Relaxed structures from a DFT study of the hcp Ru(0001) / 6 atomic planes of O-terminated rutile RuO2(100) / hcp Ru(0001) junction

They can include metastable forms and reference structures, such as a clean host or a free molecule. Learned potentials proposed many of the starting structures, and made any amorphous part.

The stack (O20Ru130), relaxed in r2SCAN under constraints:
150
Lattice="4.6161 0 0 0 15.9942 0 0 0 38" pbc="T T F"
Ru 2.957 0.133 6.5
Ru 0.649 1.466 6.5
Ru 2.957 2.798 6.5
Ru 0.649 4.131 6.5
Ru 2.957 5.464 6.5
Ru 0.649 6.797 6.5
Ru 2.957 8.13 6.5
Ru 0.649 9.463 6.5
Ru 2.957 10.796 6.5
Ru 0.649 12.128 6.5
Ru 2.957 13.461 6.5
Ru 0.649 14.794 6.5
Ru 1.418 0.133 8.648
Ru 3.726 1.466 8.648
Ru 1.418 2.798 8.648
Ru 3.726 4.131 8.648
Ru 1.418 5.464 8.648
Ru 3.726 6.797 8.648
Ru 1.418 8.13 8.648
Ru 3.726 9.463 8.648
Ru 1.418 10.796 8.648
Ru 3.726 12.128 8.648
Ru 1.418 13.461 8.648
Ru 3.726 14.794 8.648
Ru 2.97 0.131 10.803
Ru 0.656 1.47 10.797
Ru 2.962 2.803 10.794
Ru 0.645 4.134 10.781
Ru 2.94 5.46 10.79
Ru 0.636 6.798 10.763
Ru 2.942 8.131 10.798
Ru 0.642 9.466 10.772
Ru 2.944 10.798 10.798
Ru 0.649 12.124 10.792
Ru 2.966 13.454 10.808
Ru 0.658 14.789 10.795
Ru 1.445 0.128 12.932
Ru 1.416 5.469 12.936
Ru 3.729 6.778 12.916
Ru 1.391 8.128 12.937
Ru 3.733 9.477 12.929
Ru 3.72 1.464 12.961
Ru 1.441 2.787 12.953
Ru 3.711 4.135 12.965
Ru 1.424 10.792 12.961
Ru 3.728 12.122 12.981
Ru 1.445 13.459 12.968
Ru 3.724 14.795 12.957
Ru 2.882 8.133 14.948
Ru 0.722 1.42 15.032
Ru 0.654 4.058 15.023
Ru 0.746 14.804 14.987
Ru 3.027 0.138 15.104
Ru 2.986 2.82 15.101
Ru 2.905 5.467 15.094
Ru 0.637 6.799 15.088
Ru 0.653 9.46 15.103
Ru 2.958 10.773 15.082
Ru 0.681 12.192 15.077
Ru 3.02 13.442 15.119
O 4.457 0.246 16.642
O 3.995 6.464 16.62
O 4.364 3.447 16.716
O 4.088 9.868 16.669
O 4.373 12.94 16.741
Ru 0.771 5.143 17.34
Ru 2.856 8.183 17.408
Ru 0.839 1.908 17.52
Ru 0.762 11.237 17.486
Ru 0.844 14.556 17.517
O 1.823 3.531 18.065
O 1.763 6.726 18.087
O 1.892 9.778 18.111
O 1.798 0.23 18.181
O 1.779 12.953 18.165
O 4.09 1.929 18.894
O 4.203 5.102 18.948
O 4.105 14.652 18.874
O 4.07 8.154 18.97
O 4.127 11.351 18.99
Ru 3.152 0.329 19.537
Ru 3.146 12.976 19.537
Ru 3.072 3.646 19.573
Ru 0.549 6.699 19.648
Ru 3.079 9.739 19.717
O 2.068 1.942 20.313
O 2.054 11.433 20.343
O 1.781 5.01 20.387
O 1.687 8.413 20.436
O 2.151 14.642 20.42
Ru 0.713 1.434 21.939
Ru 2.989 2.678 21.982
Ru 0.657 4.097 21.973
Ru 2.962 5.414 21.952
Ru 2.945 8.075 21.968
Ru 0.595 9.403 21.965
Ru 2.965 10.815 22.033
Ru 0.678 12.053 21.956
Ru 3.036 13.447 22.027
Ru 0.72 14.738 21.953
Ru 3.056 0.065 22.066
Ru 0.576 6.738 22.11
Ru 1.417 0.078 24.099
Ru 3.755 1.413 24.087
Ru 1.42 2.749 24.077
Ru 3.733 4.082 24.095
Ru 1.427 5.394 24.128
Ru 3.7 6.746 24.119
Ru 1.422 8.094 24.14
Ru 3.726 9.405 24.12
Ru 1.404 10.737 24.09
Ru 3.75 12.086 24.104
Ru 1.414 13.409 24.095
Ru 3.754 14.744 24.126
Ru 0.659 1.419 26.248
Ru 2.968 0.086 26.261
Ru 2.959 2.751 26.265
Ru 0.637 4.074 26.257
Ru 2.951 5.409 26.283
Ru 0.635 6.742 26.258
Ru 2.947 8.077 26.294
Ru 0.633 9.412 26.268
Ru 2.954 10.74 26.275
Ru 0.656 12.07 26.262
Ru 2.964 13.405 26.26
Ru 0.663 14.74 26.253
Ru 1.42 0.08 28.408
Ru 3.728 1.412 28.408
Ru 1.42 2.745 28.408
Ru 3.728 4.078 28.408
Ru 1.42 5.411 28.408
Ru 3.728 6.744 28.408
Ru 1.42 8.077 28.408
Ru 3.728 9.409 28.408
Ru 1.42 10.742 28.408
Ru 3.728 12.075 28.408
Ru 1.42 13.408 28.408
Ru 3.728 14.741 28.408
Ru 2.958 0.08 30.556
Ru 0.65 1.412 30.556
Ru 2.958 2.745 30.556
Ru 0.65 4.078 30.556
Ru 2.958 5.411 30.556
Ru 0.65 6.744 30.556
Ru 2.958 8.077 30.556
Ru 0.65 9.409 30.556
Ru 2.958 10.742 30.556
Ru 0.65 12.075 30.556
Ru 2.958 13.408 30.556
Ru 0.65 14.741 30.556

The stack (O20Ru130), relaxed in r2SCAN under constraints:
150
Lattice="4.6161 0 0 0 15.9942 0 0 0 38" pbc="T T F"
Ru 2.957 0.133 6.5
Ru 0.649 1.466 6.5
Ru 2.957 2.798 6.5
Ru 0.649 4.131 6.5
Ru 2.957 5.464 6.5
Ru 0.649 6.797 6.5
Ru 2.957 8.13 6.5
Ru 0.649 9.463 6.5
Ru 2.957 10.796 6.5
Ru 0.649 12.128 6.5
Ru 2.957 13.461 6.5
Ru 0.649 14.794 6.5
Ru 1.418 0.133 8.648
Ru 3.726 1.466 8.648
Ru 1.418 2.798 8.648
Ru 3.726 4.131 8.648
Ru 1.418 5.464 8.648
Ru 3.726 6.797 8.648
Ru 1.418 8.13 8.648
Ru 3.726 9.463 8.648
Ru 1.418 10.796 8.648
Ru 3.726 12.128 8.648
Ru 1.418 13.461 8.648
Ru 3.726 14.794 8.648
Ru 2.97 0.127 10.804
Ru 0.657 1.467 10.793
Ru 2.966 2.802 10.799
Ru 0.647 4.136 10.786
Ru 2.943 5.462 10.79
Ru 0.637 6.797 10.768
Ru 2.941 8.131 10.798
Ru 0.639 9.467 10.766
Ru 2.942 10.801 10.796
Ru 0.647 12.127 10.788
Ru 2.963 13.454 10.803
Ru 0.657 14.787 10.8
Ru 1.447 0.124 12.934
Ru 1.419 5.47 12.941
Ru 3.725 6.783 12.927
Ru 1.392 8.131 12.932
Ru 3.73 9.479 12.917
Ru 3.72 1.462 12.952
Ru 1.444 2.791 12.951
Ru 3.714 4.137 12.963
Ru 1.422 10.795 12.95
Ru 3.724 12.124 12.983
Ru 1.445 13.465 12.974
Ru 3.729 14.791 12.968
Ru 0.74 1.448 14.981
Ru 0.664 4.059 15.023
Ru 2.866 8.129 14.955
Ru 0.732 14.832 15.044
Ru 3.031 0.132 15.106
Ru 3.008 2.819 15.103
Ru 2.937 5.477 15.087
Ru 0.638 6.8 15.083
Ru 0.649 9.462 15.083
Ru 2.93 10.776 15.086
Ru 0.672 12.196 15.073
Ru 3.002 13.434 15.118
O 4.473 0.056 16.637
O 4.054 9.786 16.636
O 4.397 3.337 16.706
O 4.063 6.379 16.654
O 4.371 12.828 16.763
Ru 0.794 5.015 17.389
Ru 2.921 8.039 17.436
Ru 0.76 11.111 17.446
Ru 0.868 1.744 17.49
Ru 0.85 14.392 17.559
O 1.833 3.37 18.064
O 1.864 6.552 18.106
O 1.829 9.596 18.064
O 1.815 0.066 18.197
O 1.781 12.793 18.21
O 4.092 1.771 18.852
O 4.125 14.478 18.917
O 4.226 4.913 18.976
O 4.187 8.004 18.957
O 4.118 11.166 18.958
Ru 3.177 0.2 19.536
Ru 3.088 3.476 19.547
Ru 0.625 6.511 19.642
Ru 3.065 9.522 19.6
Ru 3.175 12.765 19.564
O 2.098 1.798 20.325
O 1.823 4.849 20.399
O 1.78 8.138 20.413
O 2.102 11.168 20.366
O 2.269 14.492 20.585
Ru 3.143 2.462 21.948
Ru 0.847 1.177 22.003
Ru 0.796 3.862 22.031
Ru 3.085 5.15 21.952
Ru 3.08 7.817 21.956
Ru 0.782 9.11 22.043
Ru 3.141 10.509 21.995
Ru 0.84 11.788 22.019
Ru 3.199 13.159 22.047
Ru 0.822 14.477 22.035
Ru 3.203 15.808 22.033
Ru 0.74 6.486 22.146
Ru 2.373 1.14 24.141
Ru 0.066 2.477 24.101
Ru 2.384 3.81 24.086
Ru 0.056 5.133 24.146
Ru 0.055 7.83 24.147
Ru 2.378 9.152 24.097
Ru 0.066 10.49 24.118
Ru 0.066 13.142 24.119
Ru 0.068 15.82 24.109
Ru 2.395 6.48 24.152
Ru 2.368 11.833 24.158
Ru 2.361 14.483 24.191
Ru 0.837 1.152 26.31
Ru 3.156 2.481 26.265
Ru 0.834 3.805 26.289
Ru 3.145 5.143 26.274
Ru 0.837 6.481 26.299
Ru 3.144 7.824 26.276
Ru 0.834 9.158 26.293
Ru 3.154 10.486 26.274
Ru 0.836 11.814 26.316
Ru 3.163 13.15 26.287
Ru 0.838 14.48 26.314
Ru 3.164 15.816 26.283
Ru 2.377 1.152 28.433
Ru 0.069 2.485 28.433
Ru 2.377 3.818 28.433
Ru 0.069 5.151 28.433
Ru 2.377 6.483 28.433
Ru 0.069 7.816 28.433
Ru 2.377 9.149 28.433
Ru 0.069 10.482 28.433
Ru 2.377 11.815 28.433
Ru 0.069 13.148 28.433
Ru 2.377 14.481 28.433
Ru 0.069 15.813 28.433
Ru 0.838 1.152 30.581
Ru 3.146 2.485 30.581
Ru 0.838 3.818 30.581
Ru 3.146 5.151 30.581
Ru 0.838 6.483 30.581
Ru 3.146 7.816 30.581
Ru 0.838 9.149 30.581
Ru 3.146 10.482 30.581
Ru 0.838 11.815 30.581
Ru 3.146 13.148 30.581
Ru 0.838 14.481 30.581
Ru 3.146 15.813 30.581

The stack (O20Ru130), relaxed in r2SCAN under constraints:
150
Lattice="4.6161 0 0 0 15.9942 0 0 0 38" pbc="T T F"
Ru 2.957 0.133 6.5
Ru 0.649 1.466 6.5
Ru 2.957 2.798 6.5
Ru 0.649 4.131 6.5
Ru 2.957 5.464 6.5
Ru 0.649 6.797 6.5
Ru 2.957 8.13 6.5
Ru 0.649 9.463 6.5
Ru 2.957 10.796 6.5
Ru 0.649 12.128 6.5
Ru 2.957 13.461 6.5
Ru 0.649 14.794 6.5
Ru 1.418 0.133 8.648
Ru 3.726 1.466 8.648
Ru 1.418 2.798 8.648
Ru 3.726 4.131 8.648
Ru 1.418 5.464 8.648
Ru 3.726 6.797 8.648
Ru 1.418 8.13 8.648
Ru 3.726 9.463 8.648
Ru 1.418 10.796 8.648
Ru 3.726 12.128 8.648
Ru 1.418 13.461 8.648
Ru 3.726 14.794 8.648
Ru 2.959 0.134 10.77
Ru 0.64 1.459 10.816
Ru 2.962 2.786 10.793
Ru 0.652 4.121 10.807
Ru 2.96 5.465 10.782
Ru 0.651 6.803 10.804
Ru 2.963 8.14 10.788
Ru 0.641 9.466 10.809
Ru 2.959 10.797 10.766
Ru 0.632 12.13 10.794
Ru 2.957 13.464 10.768
Ru 0.632 14.796 10.799
Ru 1.424 0.117 12.944
Ru 3.74 4.114 12.933
Ru 1.404 5.461 12.927
Ru 3.741 6.81 12.939
Ru 1.428 10.812 12.921
Ru 1.434 13.463 12.891
Ru 3.731 1.456 12.981
Ru 1.415 2.789 12.993
Ru 1.418 8.133 12.983
Ru 3.728 9.471 12.966
Ru 3.728 12.125 12.963
Ru 3.729 14.802 12.977
Ru 3.06 5.463 14.938
Ru 3.007 2.842 15.048
Ru 3.012 8.09 15.043
Ru 0.597 12.137 15.026
Ru 2.967 13.462 15.049
Ru 2.951 0.158 15.081
Ru 0.654 1.441 15.129
Ru 0.717 4.128 15.114
Ru 0.713 6.796 15.117
Ru 0.654 9.488 15.084
Ru 2.952 10.772 15.062
Ru 0.593 14.783 15.062
O 1.519 13.495 16.507
O 1.979 3.841 16.672
O 1.998 7.127 16.676
O 1.679 10.169 16.713
O 1.693 0.784 16.759
Ru 0.714 2.471 17.521
Ru 3.145 5.511 17.46
Ru 0.713 8.521 17.479
Ru 0.612 11.78 17.518
Ru 0.616 15.192 17.571
O 4.225 3.936 18.089
O 4.203 7.006 18.13
O 4.293 10.176 18.127
O 4.284 13.491 18.207
O 4.32 0.774 18.251
O 2.012 11.793 18.866
O 1.976 15.071 18.909
O 1.983 2.391 18.992
O 1.894 5.561 18.989
O 1.918 8.632 19.03
Ru 2.924 13.369 19.546
Ru 2.919 0.787 19.599
Ru 3.017 4.046 19.639
Ru 3.024 10.095 19.596
Ru 0.837 7.056 19.659
O 3.985 2.398 20.406
O 4.303 5.441 20.443
O 4.286 8.725 20.446
O 4 11.784 20.358
O 3.825 15.061 20.61
Ru 2.956 3.076 22.033
Ru 3.018 5.768 22.002
Ru 3.02 8.437 22.003
Ru 2.959 11.124 21.988
Ru 0.638 12.409 22.038
Ru 2.9 0.423 22.089
Ru 0.64 1.796 22.056
Ru 0.7 4.476 22.076
Ru 0.693 9.724 22.071
Ru 2.896 13.771 22.057
Ru 0.656 15.102 22.069
Ru 0.747 7.102 22.18
Ru 3.722 4.433 24.134
Ru 3.717 9.777 24.126
Ru 1.419 11.111 24.138
Ru 1.416 13.761 24.142
Ru 1.416 0.444 24.155
Ru 3.732 1.753 24.196
Ru 1.416 3.096 24.153
Ru 1.428 5.756 24.181
Ru 3.708 7.106 24.191
Ru 1.428 8.452 24.184
Ru 3.727 12.449 24.176
Ru 3.738 15.096 24.227
Ru 2.935 0.436 26.324
Ru 2.944 3.1 26.31
Ru 0.649 4.428 26.331
Ru 2.955 5.762 26.314
Ru 0.647 7.105 26.337
Ru 2.955 8.444 26.312
Ru 0.651 9.782 26.326
Ru 2.944 11.107 26.302
Ru 0.647 12.435 26.348
Ru 2.936 13.764 26.319
Ru 0.646 1.772 26.353
Ru 0.645 15.101 26.35
Ru 1.414 0.439 28.471
Ru 3.722 1.772 28.471
Ru 1.414 3.105 28.471
Ru 3.722 4.437 28.471
Ru 1.414 5.77 28.471
Ru 3.722 7.103 28.471
Ru 1.414 8.436 28.471
Ru 3.722 9.769 28.471
Ru 1.414 11.102 28.471
Ru 3.722 12.435 28.471
Ru 1.414 13.767 28.471
Ru 3.722 15.1 28.471
Ru 2.952 0.439 30.619
Ru 0.644 1.772 30.619
Ru 2.952 3.105 30.619
Ru 0.644 4.437 30.619
Ru 2.952 5.77 30.619
Ru 0.644 7.103 30.619
Ru 2.952 8.436 30.619
Ru 0.644 9.769 30.619
Ru 2.952 11.102 30.619
Ru 0.644 12.435 30.619
Ru 2.952 13.767 30.619
Ru 0.644 15.1 30.619

The stack (O20Ru123), relaxed in r2SCAN under constraints:
143
Lattice="4.6161 0 0 0 15.9942 0 0 0 38" pbc="T T F"
Ru 1.539 0 6.5
Ru 3.847 1.333 6.5
Ru 1.539 2.666 6.5
Ru 3.847 3.999 6.5
Ru 1.539 5.331 6.5
Ru 3.847 6.664 6.5
Ru 1.539 7.997 6.5
Ru 3.847 9.33 6.5
Ru 1.539 10.663 6.5
Ru 3.847 11.996 6.5
Ru 1.539 13.329 6.5
Ru 3.847 14.661 6.5
Ru 0 0 8.648
Ru 2.308 1.333 8.648
Ru 0 2.666 8.648
Ru 2.308 3.999 8.648
Ru 0 5.331 8.648
Ru 2.308 6.664 8.648
Ru 0 7.997 8.648
Ru 2.308 9.33 8.648
Ru 0 10.663 8.648
Ru 2.308 11.996 8.648
Ru 0 13.329 8.648
Ru 2.308 14.661 8.648
Ru 3.83 1.326 10.794
Ru 1.526 2.655 10.771
Ru 3.837 3.99 10.777
Ru 1.533 5.32 10.77
Ru 3.855 6.655 10.774
Ru 1.543 7.999 10.773
Ru 3.861 9.341 10.79
Ru 1.545 10.686 10.791
Ru 3.85 12.011 10.811
Ru 1.537 13.338 10.815
Ru 3.839 14.661 10.809
Ru 1.53 15.989 10.792
Ru 4.607 2.657 12.942
Ru 2.324 3.986 12.919
Ru 4.594 5.312 12.927
Ru 2.332 6.665 12.899
Ru 4.593 7.993 12.917
Ru 2.337 9.348 12.891
Ru 2.313 1.321 12.952
Ru 4.608 10.679 12.961
Ru 2.337 12.019 13.007
Ru 0.006 13.332 13.005
Ru 2.321 14.649 12.997
Ru 4.61 15.986 12.979
Ru 1.614 8.02 14.893
Ru 3.755 1.323 15.032
Ru 1.541 5.395 14.963
Ru 1.62 10.626 14.98
Ru 1.552 2.682 15.075
Ru 3.782 3.992 15.083
Ru 3.859 6.658 15.097
Ru 3.908 9.32 15.074
Ru 3.845 14.709 15.101
Ru 1.516 15.938 15.128
Ru 3.886 12.005 15.172
Ru 1.573 13.264 15.234
O 0.658 6.093 16.629
O 0.763 9.296 16.558
O 0.422 2.93 16.653
O 0.488 15.534 16.828
O 0.602 12.51 16.85
Ru 1.72 4.403 17.269
Ru 1.844 7.623 17.297
Ru 1.568 1.241 17.418
Ru 1.765 10.91 17.477
Ru 1.468 14.105 17.83
O 2.698 5.991 18.026
O 2.553 2.818 18.091
O 2.722 9.26 18.066
O 2.522 15.735 18.332
O 2.529 12.413 18.533
O 0.435 4.517 18.813
O 0.497 7.603 18.779
O 0.388 10.7 18.871
O 0.302 1.349 18.973
O 0.037 14.112 19.438
Ru 3.973 6.08 19.517
Ru 3.973 9.083 19.532
Ru 3.869 3.046 19.557
Ru 3.723 15.874 19.926
Ru 3.752 12.256 20.124
O 2.961 4.606 20.523
O 2.991 7.566 20.53
O 2.861 1.62 20.586
O 2.973 10.463 20.618
Ru 1.407 13.17 20.652
Ru 0.959 1.867 20.822
Ru 1.035 4.692 20.756
Ru 1.063 7.528 20.757
Ru 1.04 10.385 20.759
O 2.314 14.989 20.863
Ru 2.774 2.073 22.713
Ru 2.787 4.774 22.689
Ru 2.807 7.48 22.69
Ru 2.801 10.166 22.726
Ru 2.837 12.811 22.743
Ru 2.78 15.406 22.742
Ru 0.401 0.723 22.832
Ru 0.402 3.448 22.818
Ru 0.411 6.125 22.782
Ru 0.421 8.841 22.791
Ru 0.435 11.561 22.788
Ru 0.448 14.153 22.836
Ru 3.493 6.132 24.841
Ru 3.504 0.808 24.912
Ru 1.199 2.129 24.903
Ru 3.486 3.462 24.852
Ru 1.189 4.802 24.899
Ru 1.192 7.469 24.89
Ru 3.503 8.799 24.85
Ru 1.199 10.141 24.898
Ru 3.51 11.467 24.88
Ru 1.208 12.809 24.919
Ru 3.514 14.137 24.912
Ru 1.214 15.461 24.921
Ru 0.431 0.802 27.034
Ru 2.739 2.135 27.034
Ru 0.431 3.468 27.034
Ru 2.739 4.801 27.034
Ru 0.431 6.134 27.034
Ru 2.739 7.466 27.034
Ru 0.431 8.799 27.034
Ru 2.739 10.132 27.034
Ru 0.431 11.465 27.034
Ru 2.739 12.798 27.034
Ru 0.431 14.131 27.034
Ru 2.739 15.464 27.034
Ru 3.509 0.802 29.182
Ru 1.2 2.135 29.182
Ru 3.509 3.468 29.182
Ru 1.2 4.801 29.182
Ru 3.509 6.134 29.182
Ru 1.2 7.466 29.182
Ru 3.509 8.799 29.182
Ru 1.2 10.132 29.182
Ru 3.509 11.465 29.182
Ru 1.2 12.798 29.182
Ru 3.509 14.131 29.182
Ru 1.2 15.464 29.182

The stack (O20Ru129), relaxed in r2SCAN under constraints:
149
Lattice="4.6161 0 0 0 15.9942 0 0 0 38" pbc="T T F"
Ru 1.539 0 6.5
Ru 3.847 1.333 6.5
Ru 1.539 2.666 6.5
Ru 3.847 3.999 6.5
Ru 1.539 5.331 6.5
Ru 3.847 6.664 6.5
Ru 1.539 7.997 6.5
Ru 3.847 9.33 6.5
Ru 1.539 10.663 6.5
Ru 3.847 11.996 6.5
Ru 1.539 13.329 6.5
Ru 3.847 14.661 6.5
Ru 0 0 8.648
Ru 2.308 1.333 8.648
Ru 0 2.666 8.648
Ru 2.308 3.999 8.648
Ru 0 5.331 8.648
Ru 2.308 6.664 8.648
Ru 0 7.997 8.648
Ru 2.308 9.33 8.648
Ru 0 10.663 8.648
Ru 2.308 11.996 8.648
Ru 0 13.329 8.648
Ru 2.308 14.661 8.648
Ru 1.54 0.003 10.766
Ru 3.834 1.33 10.807
Ru 1.545 2.662 10.783
Ru 3.845 3.994 10.822
Ru 1.548 5.332 10.791
Ru 3.845 6.667 10.822
Ru 1.546 8.003 10.783
Ru 3.834 9.331 10.808
Ru 1.54 10.661 10.767
Ru 3.827 11.993 10.789
Ru 1.537 13.33 10.759
Ru 3.827 14.663 10.789
Ru 0.005 10.675 12.918
Ru 0.014 13.327 12.873
Ru 0.005 15.979 12.919
Ru 2.309 1.332 12.983
Ru 0.004 2.644 12.957
Ru 2.307 3.993 12.965
Ru 4.611 5.33 12.979
Ru 2.307 6.669 12.966
Ru 0.003 8.016 12.956
Ru 2.309 9.33 12.983
Ru 2.306 11.987 12.953
Ru 2.306 14.671 12.953
Ru 1.652 5.331 15.005
Ru 3.783 12.008 15.008
Ru 1.528 13.329 15.027
Ru 3.783 14.642 15.007
Ru 1.535 0.01 15.077
Ru 3.845 1.307 15.106
Ru 1.598 2.696 15.057
Ru 3.882 3.992 15.125
Ru 3.882 6.667 15.126
Ru 1.599 7.965 15.056
Ru 3.847 9.351 15.106
Ru 1.536 10.651 15.076
O 0.046 13.324 16.479
O 0.235 0.514 16.705
O 0.461 3.64 16.696
O 0.466 7.012 16.695
O 0.24 10.141 16.705
Ru 3.9 2.177 17.509
Ru 4.015 5.327 17.462
Ru 3.906 8.476 17.509
Ru 3.719 11.684 17.512
Ru 3.715 14.963 17.512
O 2.984 3.776 18.142
O 2.987 6.881 18.143
O 2.85 0.565 18.188
O 2.856 10.088 18.187
O 2.733 13.323 18.213
O 0.626 2.176 18.921
O 0.707 5.328 18.916
O 0.631 8.48 18.921
O 0.454 11.712 18.891
O 0.45 14.935 18.892
Ru 1.497 0.55 19.57
Ru 1.675 3.757 19.591
Ru 1.679 6.898 19.593
Ru 1.504 10.104 19.57
Ru 1.377 13.324 19.603
O 2.678 2.043 20.343
O 2.683 8.61 20.343
O 2.854 5.326 20.36
O 2.385 11.849 20.524
O 2.377 14.8 20.528
Ru 3.914 1.342 21.939
Ru 1.586 2.622 21.939
Ru 1.603 5.327 21.903
Ru 1.588 8.036 21.94
Ru 3.918 9.31 21.941
Ru 3.983 4.006 21.999
Ru 3.987 6.651 21.999
Ru 1.522 10.751 21.998
Ru 3.871 12.036 21.956
Ru 3.861 14.614 21.961
Ru 1.52 15.905 22
Ru 0.036 2.654 24.05
Ru 0.038 8.003 24.049
Ru 2.359 1.297 24.093
Ru 2.346 3.979 24.056
Ru 0.034 5.329 24.065
Ru 2.346 6.677 24.057
Ru 2.36 9.36 24.093
Ru 0.049 10.676 24.05
Ru 2.372 12.04 24.115
Ru 0.085 13.325 24.051
Ru 2.371 14.615 24.117
Ru 0.049 15.977 24.052
Ru 3.893 1.323 26.244
Ru 1.574 2.654 26.206
Ru 3.897 3.991 26.232
Ru 1.58 5.329 26.195
Ru 3.898 6.668 26.232
Ru 1.574 8.003 26.205
Ru 3.896 9.338 26.242
Ru 1.571 10.668 26.222
Ru 1.569 13.326 26.21
Ru 1.571 15.984 26.222
Ru 3.894 11.997 26.253
Ru 3.891 14.657 26.255
Ru 2.353 1.331 28.368
Ru 0.045 2.664 28.368
Ru 2.353 3.996 28.368
Ru 0.045 5.329 28.368
Ru 2.353 6.662 28.368
Ru 0.045 7.995 28.368
Ru 2.353 9.328 28.368
Ru 0.045 10.661 28.368
Ru 2.353 11.994 28.368
Ru 0.045 13.326 28.368
Ru 2.353 14.659 28.368
Ru 0.045 15.992 28.368
Ru 3.892 1.331 30.516
Ru 1.584 2.664 30.516
Ru 3.892 3.996 30.516
Ru 1.584 5.329 30.516
Ru 3.892 6.662 30.516
Ru 1.584 7.995 30.516
Ru 3.892 9.328 30.516
Ru 1.584 10.661 30.516
Ru 3.892 11.994 30.516
Ru 1.584 13.326 30.516
Ru 3.892 14.659 30.516
Ru 1.584 15.992 30.516

The stack (O20Ru129), relaxed in r2SCAN under constraints:
149
Lattice="4.6161 0 0 0 15.9942 0 0 0 38" pbc="T T F"
Ru 1.539 0 6.5
Ru 3.847 1.333 6.5
Ru 1.539 2.666 6.5
Ru 3.847 3.999 6.5
Ru 1.539 5.331 6.5
Ru 3.847 6.664 6.5
Ru 1.539 7.997 6.5
Ru 3.847 9.33 6.5
Ru 1.539 10.663 6.5
Ru 3.847 11.996 6.5
Ru 1.539 13.329 6.5
Ru 3.847 14.661 6.5
Ru 0 0 8.648
Ru 2.308 1.333 8.648
Ru 0 2.666 8.648
Ru 2.308 3.999 8.648
Ru 0 5.331 8.648
Ru 2.308 6.664 8.648
Ru 0 7.997 8.648
Ru 2.308 9.33 8.648
Ru 0 10.663 8.648
Ru 2.308 11.996 8.648
Ru 0 13.329 8.648
Ru 2.308 14.661 8.648
Ru 3.836 1.33 10.817
Ru 1.54 2.661 10.762
Ru 3.828 3.995 10.791
Ru 1.54 5.332 10.763
Ru 3.828 6.666 10.788
Ru 1.541 8.004 10.759
Ru 3.838 9.332 10.812
Ru 1.548 10.667 10.782
Ru 3.845 11.995 10.802
Ru 1.543 13.33 10.801
Ru 3.843 14.663 10.804
Ru 1.547 15.992 10.782
Ru 0.004 2.676 12.918
Ru 0.01 5.33 12.875
Ru 2.306 6.68 12.947
Ru 0.008 7.986 12.91
Ru 2.28 12.021 12.929
Ru 2.277 14.64 12.932
Ru 0.008 0.005 12.96
Ru 2.309 1.316 12.977
Ru 2.306 3.979 12.954
Ru 2.313 9.345 12.971
Ru 0.012 10.658 12.96
Ru 0.002 13.329 12.957
Ru 3.787 4.005 15.017
Ru 1.549 5.329 15.019
Ru 3.789 6.653 15.003
Ru 3.843 1.353 15.096
Ru 1.539 2.605 15.066
Ru 1.549 8.055 15.057
Ru 3.849 9.309 15.084
Ru 1.631 10.786 15.058
Ru 3.875 12.04 15.088
Ru 3.857 14.61 15.093
Ru 1.618 15.867 15.064
O 0.1 5.306 16.473
O 0.513 11.687 16.618
O 0.491 14.979 16.63
O 0.278 2.107 16.697
O 0.296 8.545 16.671
Ru 4.078 13.322 17.436
Ru 3.928 0.442 17.468
Ru 3.798 3.66 17.522
Ru 3.813 6.986 17.488
Ru 3.967 10.214 17.453
O 2.929 8.591 18.135
O 3.037 11.793 18.112
O 3.016 14.845 18.122
O 2.908 2.074 18.206
O 2.839 5.317 18.173
O 0.592 6.965 18.832
O 0.639 0.462 18.886
O 0.537 3.73 18.88
O 0.698 10.196 18.883
O 0.74 13.28 18.898
Ru 1.49 5.384 19.536
Ru 1.608 8.594 19.544
Ru 1.519 2.067 19.558
Ru 1.748 11.729 19.579
Ru 1.681 14.854 19.554
O 2.596 6.947 20.34
O 2.81 10.044 20.346
O 2.639 0.516 20.363
O 2.854 13.377 20.368
O 2.439 3.74 20.571
Ru 1.595 7.717 21.948
Ru 1.628 10.4 21.92
Ru 1.633 13.075 21.925
Ru 3.912 1.061 21.982
Ru 1.541 2.418 22.048
Ru 3.905 3.743 22.025
Ru 1.539 5.058 22.043
Ru 3.898 6.422 21.977
Ru 3.961 9.106 21.992
Ru 4.017 11.742 22.048
Ru 3.977 14.376 22.007
Ru 1.604 15.755 21.958
Ru 2.375 1.089 24.139
Ru 0.06 2.402 24.104
Ru 0.058 5.086 24.099
Ru 2.373 6.393 24.133
Ru 0.059 7.742 24.069
Ru 2.371 9.053 24.097
Ru 0.059 10.401 24.085
Ru 2.363 11.736 24.075
Ru 0.059 13.074 24.091
Ru 2.371 14.421 24.098
Ru 0.062 15.738 24.077
Ru 2.383 3.742 24.177
Ru 1.586 7.738 26.246
Ru 1.596 10.401 26.231
Ru 1.597 13.073 26.233
Ru 1.588 15.738 26.248
Ru 3.91 1.075 26.289
Ru 1.581 2.407 26.266
Ru 3.907 3.744 26.293
Ru 1.58 5.076 26.264
Ru 3.908 6.411 26.288
Ru 3.913 9.069 26.27
Ru 3.916 11.739 26.264
Ru 3.915 14.409 26.27
Ru 2.369 1.076 28.406
Ru 0.061 2.409 28.406
Ru 2.369 3.742 28.406
Ru 0.061 5.075 28.406
Ru 2.369 6.408 28.406
Ru 0.061 7.74 28.406
Ru 2.369 9.073 28.406
Ru 0.061 10.406 28.406
Ru 2.369 11.739 28.406
Ru 0.061 13.072 28.406
Ru 2.369 14.405 28.406
Ru 0.061 15.738 28.406
Ru 3.908 1.076 30.554
Ru 1.6 2.409 30.554
Ru 3.908 3.742 30.554
Ru 1.6 5.075 30.554
Ru 3.908 6.408 30.554
Ru 1.6 7.74 30.554
Ru 3.908 9.073 30.554
Ru 1.6 10.406 30.554
Ru 3.908 11.739 30.554
Ru 1.6 13.072 30.554
Ru 3.908 14.405 30.554
Ru 1.6 15.738 30.554
